Relaxed structures: Ir on AlAs(110)

The contact is strained to fit the semiconductor's face, in one or more orientations, and the learned potential PET-MAD chose the terminations. DFT then relaxed each cell, with the semiconductor's middle held.

A periodic cell with two interfaces (Al54As50Ir83), relaxed in r2SCAN:
187
Lattice="8.0275 0 0 0 11.3526 0 2.307 -4.9027 37.7919" pbc="T T T"
Al 2.007 2.838 0
Al 6.021 2.838 0
As 0 4.257 0
As 4.014 4.257 0
Al 2.007 8.514 0
Al 6.021 8.514 0
As 0 9.934 0
As 4.014 9.934 0
Al 4.014 0 2.007
Al 8.028 0 2.007
As 2.007 1.419 2.007
As 6.021 1.419 2.007
Al 4.014 5.676 2.007
Al 8.028 5.676 2.007
As 2.007 7.095 2.007
As 6.021 7.095 2.007
Al 2.007 2.838 4.014
Al 6.021 2.838 4.014
As 4.014 4.257 4.014
As 8.028 4.257 4.014
Al 2.007 8.514 4.014
Al 6.021 8.514 4.014
As 4.014 9.934 4.014
As 8.028 9.934 4.014
Al 4.014 0 6.021
Al 8.028 0 6.021
As 2.007 1.419 6.021
As 6.021 1.419 6.021
Al 4.014 5.676 6.021
Al 8.028 5.676 6.021
As 2.007 7.095 6.021
As 6.021 7.095 6.021
Al 6.047 8.65 7.915
Al 1.988 2.816 8.017
As 4.002 4.206 8.01
As 7.981 4.192 8.018
Al 2.136 8.544 8.022
As 8.108 9.921 7.967
Al 5.97 2.754 8.124
As 4.046 10.055 8.135
As 6.093 7.196 9.838
Al 7.955 0.074 9.869
Al 8.056 5.689 9.941
Al 4.147 5.751 9.865
As 2.03 7.053 10
As 1.845 1.548 10.128
As 5.864 1.453 10.246
Al 3.931 -0.28 10.513
Ir 4.917 8.844 11.503
As 6.906 -1.132 11.746
Ir 1.809 -0.202 11.976
Al 2.374 8.67 12.03
Ir 3.389 6.351 12.11
As 4.093 3.874 12.209
As 7.676 4.625 12.164
Al 0.756 2.221 12.258
Al 7.008 7.406 12.314
Ir 6.193 2.557 12.41
Ir 1.91 4.216 13.314
Ir 8.366 9.284 13.42
Al 3.926 -0.798 13.456
Ir 7.45 0.459 13.504
Ir 3.071 1.687 13.513
Ir 5.706 5.435 13.463
Ir 1.177 6.764 13.531
Al 4.732 7.893 13.697
Ir 1.694 -0.179 14.8
Ir 5.27 1.091 14.81
Ir 4.319 3.569 14.843
Ir 3.417 6.093 14.846
Ir 2.555 8.634 14.85
Ir 6.077 -1.449 14.851
Ir 8.791 2.336 14.877
Ir 7.89 4.864 14.91
Ir 7.008 7.385 14.871
Ir 8.36 -2.064 16.23
Ir 3.897 -0.821 16.22
Ir 7.451 0.449 16.214
Ir 3.002 1.696 16.199
Ir 6.559 2.98 16.205
Ir 2.104 4.207 16.229
Ir 5.661 5.489 16.238
Ir 1.211 6.749 16.271
Ir 4.782 8.003 16.275
Ir 6.124 -1.462 17.58
Ir 1.665 -0.195 17.578
Ir 5.235 1.074 17.562
Ir 8.779 2.325 17.607
Ir 4.335 3.589 17.605
Ir 7.907 4.847 17.577
Ir 3.435 6.119 17.59
Ir 7.017 7.379 17.63
Ir 2.537 8.64 17.577
Ir 8.345 -2.074 18.94
Ir 3.006 1.697 18.934
Ir 6.57 2.961 18.941
Ir 3.889 -0.834 18.961
Ir 7.455 0.448 18.974
Ir 2.1 4.229 18.952
Ir 5.664 5.485 18.978
Ir 1.213 6.748 19.001
Ir 4.779 8.001 18.983
Ir 6.129 -1.464 20.303
Ir 1.673 -0.202 20.333
Ir 5.22 1.066 20.321
Ir 8.808 2.336 20.348
Ir 4.33 3.591 20.317
Ir 7.906 4.853 20.342
Ir 2.551 8.636 20.329
Ir 3.433 6.115 20.363
Ir 7.013 7.371 20.365
Ir 8.336 -2.086 21.689
Ir 3.885 -0.84 21.672
Ir 7.458 0.445 21.677
Ir 3.035 1.718 21.686
Ir 6.549 2.951 21.661
Ir 2.089 4.218 21.702
Ir 5.665 5.474 21.713
Ir 9.262 6.757 21.736
Ir 4.799 7.988 21.697
Ir 6.121 -1.426 23.04
Ir 1.666 -0.171 22.986
Ir 7.875 4.884 23.029
Ir 2.553 -2.697 23.083
Ir 5.257 1.048 23.088
Ir 8.741 2.339 23.108
Ir 4.35 3.609 23.072
Ir 3.472 6.109 23.153
Ir 6.964 7.376 23.165
Al 8.373 -2.122 24.342
Ir 3.92 -0.846 24.41
Ir 2.99 1.693 24.413
Al 6.509 2.852 24.359
Al 4.692 7.943 24.409
Ir 2.051 4.229 24.476
Ir 9.211 6.768 24.526
Ir 7.692 0.331 24.669
Ir 5.881 5.262 24.812
As 6.067 -1.175 25.685
Al 8.969 2.342 25.696
Ir 2.439 -2.651 25.848
Ir 5.229 1.225 25.766
Al 4.164 3.635 25.788
As 1.855 -0.243 25.869
As 8.145 5.098 25.94
Ir 3.456 6.123 25.923
Ir 6.753 7.735 25.931
Al 5.683 5.842 27.228
As 4.406 -3.308 27.314
As 8.606 -3.125 27.566
Al 1.805 6.142 27.668
Al 6.462 0.875 27.827
As 4.282 2.184 27.897
Al 2.32 0.783 28.084
As 8.428 2.216 28.056
As 6.293 5.159 29.615
Al 4.404 -2.19 29.682
Al 8.367 -2.056 29.746
As 6.342 -0.675 29.73
Al 4.379 3.666 29.824
As 2.323 5.037 29.803
As 2.408 -0.78 29.887
Al 8.301 3.746 29.874
As 4.314 -3.484 31.771
As 8.328 -3.484 31.771
Al 2.307 0.774 31.771
Al 6.321 0.774 31.771
As 4.314 2.193 31.771
As 8.328 2.193 31.771
Al 2.307 6.45 31.771
Al 6.321 6.45 31.771
Al 4.314 -2.065 33.778
Al 8.328 -2.065 33.778
As 2.307 -0.646 33.778
As 6.321 -0.646 33.778
Al 4.314 3.612 33.778
Al 8.328 3.612 33.778
As 2.307 5.031 33.778
As 6.321 5.031 33.778
As 4.314 -3.484 35.785
As 8.328 -3.484 35.785
Al 2.307 0.774 35.785
Al 6.321 0.774 35.785
As 4.314 2.193 35.785
As 8.328 2.193 35.785
Al 2.307 6.45 35.785
Al 6.321 6.45 35.785

A periodic cell with two interfaces (Al32As30Ir34), relaxed in r2SCAN:
96
Lattice="4.0138 5.6763 0 -4.0138 5.6763 0 1.9822 1.4051 41.1877" pbc="T T T"
Al -2.007 2.838 0
Al 2.007 2.838 0
As 0 4.257 0
As 0 9.934 0
Al 0 5.676 2.007
Al 4.014 5.676 2.007
As -2.007 7.095 2.007
As 2.007 7.095 2.007
Al 2.007 2.838 4.014
As 0 4.257 4.014
Al 2.007 8.515 4.014
As 0 9.934 4.014
Al 0 5.676 6.021
Al 4.014 5.676 6.021
As -2.007 7.095 6.021
As 2.007 7.095 6.021
As -0.001 4.242 7.999
As -0.001 9.917 7.992
Al 2.006 2.821 8.06
Al 2.006 8.497 8.06
Al 0 5.671 9.977
Al 4.011 5.671 9.967
As -2.01 7.105 10.108
As 2.006 7.108 10.112
As -0.002 4.184 11.928
As -0.004 9.844 11.884
Al 2.018 2.677 12.294
Al 1.989 8.359 12.302
As -0.003 6.111 13.532
As 4.009 6.08 13.521
Ir -2.017 7.12 14.495
Ir 2.01 7.119 14.5
Al 1.953 3.958 14.878
Al 2.051 9.647 14.897
Ir 0.003 5.343 15.817
Ir 4.007 5.301 15.804
Ir -0.003 2.573 15.987
Al -0.008 8.184 16.037
Ir 1.961 4.119 17.34
Ir -2.035 6.892 17.285
Ir 2.004 6.938 17.288
Ir 2.045 9.757 17.343
Ir -0.001 2.601 18.597
Ir 3.996 5.409 18.59
Ir 0.005 5.566 18.588
Ir -0.021 8.309 18.57
Ir 2.014 4.021 19.937
Ir -2.015 6.881 19.93
Ir 2.007 6.898 19.935
Ir 1.989 9.734 19.993
Ir -0.009 2.642 21.243
Ir 0.007 5.457 21.236
Ir 3.994 5.475 21.234
Ir 0.007 8.281 21.295
Ir 2.015 4.058 22.617
Ir 1.998 6.824 22.628
Ir -2.013 6.966 22.621
Ir 1.995 9.707 22.607
Ir -0.017 2.649 23.907
Ir -0.039 5.492 23.862
Ir 4.052 5.524 23.862
Ir 0.001 8.341 23.91
Al 1.998 3.919 25.174
Ir 2.007 9.663 25.218
Ir -2.015 6.75 25.383
Ir 2.003 6.702 25.397
Al -0.055 5.389 26.322
Al 4.057 5.371 26.316
Ir -0.011 2.867 26.698
Ir -0.007 8.527 26.695
As -2.019 7.519 27.665
As 1.998 7.494 27.672
Al 0 4.093 28.896
Al -0.027 9.768 28.894
As 1.996 5.581 29.307
As 1.993 11.265 29.268
As -0.019 8.514 31.08
As 3.996 8.516 31.08
Al -2.026 7.079 31.214
Al 1.989 7.083 31.223
Al -0.021 4.229 33.13
Al -0.022 9.904 33.129
As 1.986 5.649 33.196
As 1.985 11.324 33.19
Al -2.032 7.081 35.167
Al 1.982 7.081 35.167
As -0.025 8.5 35.167
As 3.989 8.5 35.167
Al -0.025 4.243 37.174
As 1.982 5.662 37.174
Al -0.025 9.92 37.174
As 1.982 11.339 37.174
Al -2.032 7.081 39.181
Al 1.982 7.081 39.181
As -0.025 8.5 39.181
As 3.989 8.5 39.181

A periodic cell with two interfaces (Al28As26Ir40), relaxed in r2SCAN:
94
Lattice="0 5.6763 0 -8.0275 0 0 -0.0122 0.015 39.4" pbc="T T T"
Al -6.021 2.838 0
Al -2.007 2.838 0
As -4.014 4.257 0
As 0 4.257 0
As -6.021 1.419 2.007
As -2.007 1.419 2.007
Al -4.014 5.676 2.007
Al 0 5.676 2.007
Al -6.021 2.838 4.014
Al -2.007 2.838 4.014
As -8.028 4.257 4.014
As -4.014 4.257 4.014
As -6.021 1.419 6.021
As -2.007 1.419 6.021
Al -8.028 5.676 6.021
Al -4.014 5.676 6.021
As -4.002 4.235 8.004
As -0.016 4.235 8.004
Al -6.023 2.845 8.081
Al -2.009 2.785 8.082
Al -3.938 0.177 9.816
Al -0.083 0.177 9.816
As -6.024 1.439 10.143
As -2.01 1.61 10.228
As -3.773 4.579 12.002
As -0.254 4.579 12.002
Al -6.027 1.715 12.694
Al -6.027 4.458 13.299
Ir -2.013 4.707 13.586
Al -2.014 1.619 13.685
Ir -7.901 3.026 13.875
Ir -4.154 3.026 13.876
Ir -7.741 0.336 14.01
Ir -4.314 0.336 14.01
Ir -6.028 1.84 15.659
Ir -6.028 4.617 15.927
Ir -3.332 1.788 16.034
Ir -0.696 1.788 16.034
Ir -3.32 4.553 16.038
Ir -0.708 4.553 16.038
Ir -2.014 0.307 17.836
Ir -7.346 0.357 17.756
Ir -4.711 0.357 17.756
Ir -7.336 3.172 17.79
Ir -4.72 3.172 17.789
Ir -2.014 3.194 17.892
Ir -3.376 1.726 19.712
Ir -0.653 1.726 19.712
Ir -6.028 1.753 19.712
Ir -6.028 4.6 19.712
Ir -3.408 4.61 19.712
Ir -0.62 4.609 19.712
Ir -2.014 3.195 21.531
Ir -2.014 0.308 21.588
Ir -7.336 3.172 21.634
Ir -4.72 3.172 21.634
Ir -7.346 0.358 21.668
Ir -4.711 0.358 21.668
Ir -3.332 1.79 23.39
Ir -0.697 1.79 23.39
Ir -3.321 4.554 23.384
Ir -0.708 4.554 23.384
Ir -6.028 4.618 23.496
Ir -6.028 1.841 23.763
Ir -7.742 0.338 25.411
Ir -4.314 0.338 25.411
Ir -7.902 3.029 25.546
Ir -4.155 3.029 25.546
Al -2.014 1.622 25.745
Ir -2.014 4.71 25.835
Al -6.028 4.461 26.123
Al -6.028 1.719 26.723
As -3.774 4.581 27.418
As -0.255 4.581 27.418
As -2.016 1.624 29.175
As -6.03 1.452 29.269
Al -3.944 0.193 29.592
Al -0.089 0.193 29.592
Al -2.017 2.8 31.32
Al -6.031 2.862 31.325
As -4.01 4.249 31.401
As -0.025 4.249 31.401
Al -4.026 0.015 33.379
Al -0.012 0.015 33.379
As -6.033 1.434 33.379
As -2.019 1.434 33.379
Al -6.033 2.853 35.386
Al -2.019 2.853 35.386
As -4.026 4.272 35.386
As -0.012 4.272 35.386
Al -4.026 0.015 37.393
Al -0.012 0.015 37.393
As -6.033 1.434 37.393
As -2.019 1.434 37.393

A periodic cell with two interfaces (Al56As54Ir82), relaxed in r2SCAN:
192
Lattice="8.0275 0 0 0 11.3526 0 -0.246 -4.4689 39.4344" pbc="T T T"
Al 2.007 2.838 0
Al 6.021 2.838 0
As 0 4.257 0
As 4.014 4.257 0
Al 2.007 8.514 0
Al 6.021 8.514 0
As 0 9.934 0
As 4.014 9.934 0
Al 0 0 2.007
Al 4.014 0 2.007
As 2.007 1.419 2.007
As 6.021 1.419 2.007
Al 0 5.676 2.007
Al 4.014 5.676 2.007
As 2.007 7.095 2.007
As 6.021 7.095 2.007
Al 2.007 2.838 4.014
Al 6.021 2.838 4.014
As 0 4.257 4.014
As 4.014 4.257 4.014
Al 2.007 8.514 4.014
Al 6.021 8.514 4.014
As 0 9.934 4.014
As 4.014 9.934 4.014
Al 0 0 6.021
Al 4.014 0 6.021
As 2.007 1.419 6.021
As 6.021 1.419 6.021
Al 0 5.676 6.021
Al 4.014 5.676 6.021
As 2.007 7.095 6.021
As 6.021 7.095 6.021
Al 5.974 2.821 8.035
Al 2.062 2.888 8.025
As -0.01 4.178 7.961
Al 6.038 8.529 8.034
As 0.043 9.935 7.997
As 3.963 9.878 7.976
As 4.04 4.32 8.098
Al 1.984 8.434 8.086
Al 3.88 0.172 9.771
Al 0.066 0.25 9.804
Al -0.054 5.428 10.033
As 6.125 7.038 9.979
As 5.962 1.366 10.07
As 1.973 6.897 10.1
As 2.008 1.742 10.227
Al 4.106 5.663 10.272
As 0.319 9.88 11.542
As 3.603 9.831 11.575
As 4.34 3.879 12.08
As 7.841 3.934 12.056
Ir 3.285 7.508 12.248
Al 6.141 0.255 12.446
Al 0.749 7.58 12.386
Al 5.944 7.559 12.397
Ir 2.067 3.141 12.51
Al 2.005 0.91 13.197
Ir 1.988 9.752 13.399
Ir 4.678 2.003 13.649
Ir 7.482 5.786 13.614
Ir 4.715 9.546 13.633
Ir 7.452 2.036 13.65
Al 2.093 5.667 13.692
Ir 4.708 5.7 13.694
Ir 7.331 9.524 13.688
Ir 6.034 0.125 15.006
Ir 3.341 3.846 15.039
Ir 6.064 3.866 15.028
Ir 3.367 7.644 15.008
Ir 6.055 7.641 15.04
Ir 0.714 7.679 15.039
Ir 0.669 0.096 15.088
Ir 3.394 0.109 15.088
Ir 0.741 3.874 15.053
Ir 2.044 -1.811 16.371
Ir 4.716 -1.812 16.394
Ir 7.386 -1.814 16.406
Ir 2.032 1.97 16.412
Ir 4.714 1.967 16.395
Ir 7.4 1.968 16.4
Ir 2.045 5.777 16.416
Ir 4.707 5.758 16.355
Ir 7.402 5.761 16.361
Ir 0.705 0.068 17.806
Ir 3.374 0.077 17.805
Ir 6.053 0.077 17.778
Ir 0.704 3.871 17.764
Ir 3.373 3.864 17.778
Ir 6.05 3.877 17.762
Ir 0.706 7.652 17.785
Ir 3.381 7.654 17.782
Ir 6.054 7.651 17.766
Ir 2.042 -1.818 19.134
Ir 4.715 -1.808 19.147
Ir 4.719 1.978 19.132
Ir 7.39 1.98 19.142
Ir 4.72 5.761 19.14
Ir 7.39 5.759 19.123
Ir 7.389 -1.816 19.166
Ir 2.038 1.983 19.156
Ir 2.041 5.761 19.153
Ir 0.705 0.087 20.479
Ir 3.368 0.078 20.52
Ir 6.057 0.086 20.508
Ir 0.704 3.872 20.507
Ir 3.382 3.864 20.514
Ir 6.052 3.856 20.488
Ir 0.709 7.645 20.501
Ir 3.378 7.655 20.511
Ir 6.05 7.655 20.483
Ir 7.392 5.755 21.847
Ir 2.042 -1.806 21.927
Ir 4.707 -1.779 21.891
Ir 7.404 -1.799 21.892
Ir 4.704 1.938 21.889
Ir 2.044 1.981 21.898
Ir 7.387 1.962 21.9
Ir 2.034 5.756 21.879
Ir 4.719 5.76 21.925
Ir 6.018 3.825 23.225
Ir 0.726 7.639 23.225
Ir 6.033 7.667 23.224
Ir 0.717 0.086 23.28
Ir 3.358 0.085 23.289
Ir 6.06 0.088 23.282
Ir 0.702 3.865 23.274
Ir 3.385 3.872 23.26
Ir 3.389 7.666 23.252
Al 7.221 5.651 24.4
Ir 7.422 -1.857 24.595
Al 2.106 5.78 24.613
Ir 4.699 5.795 24.598
Ir 4.722 -1.797 24.654
Ir 7.416 2.04 24.672
Ir 2.038 2.079 24.727
Ir 4.75 1.934 24.752
Ir 2.025 -1.923 24.878
Al 6.042 0.066 25.839
Al 0.904 0.183 25.816
Ir 0.316 7.264 25.843
Al 5.923 7.757 25.862
Ir 0.52 4.219 25.986
Ir 3.486 3.927 26.134
Al 6.107 3.4 26.421
As 3.607 -1.6 26.714
As 3.383 1.545 26.731
As 4.74 5.798 27.135
Al 0.957 -2.269 27.253
As 7.416 5.791 27.507
As 7.509 -0.375 27.757
As 1.971 4.464 27.973
As 5.848 2.77 29.154
As 5.763 -2.957 29.286
As 1.757 -3.101 29.437
Al 3.838 1.417 29.415
Al 3.838 6.908 29.376
Al 7.693 1.24 29.538
As 1.716 2.586 29.55
Al 7.7 6.978 29.677
As 3.801 -0.178 31.323
Al 5.758 4 31.341
Al 5.768 -1.678 31.351
Al 1.787 -1.608 31.388
As 3.782 5.461 31.375
As 7.774 -0.241 31.469
Al 1.779 4.075 31.476
As 7.761 5.397 31.493
As 1.761 -3.05 33.414
As 5.775 -3.05 33.414
Al 3.768 1.207 33.414
Al 7.782 1.207 33.414
As 1.761 2.627 33.414
As 5.775 2.627 33.414
Al 3.768 6.884 33.414
Al 7.782 6.884 33.414
Al 1.761 -1.631 35.421
Al 5.775 -1.631 35.421
As 3.768 -0.212 35.421
As 7.782 -0.212 35.421
Al 1.761 4.046 35.421
Al 5.775 4.046 35.421
As 3.768 5.465 35.421
As 7.782 5.465 35.421
As 1.761 -3.05 37.428
As 5.775 -3.05 37.428
Al 3.768 1.207 37.428
Al 7.782 1.207 37.428
As 1.761 2.627 37.428
As 5.775 2.627 37.428
Al 3.768 6.884 37.428
Al 7.782 6.884 37.428
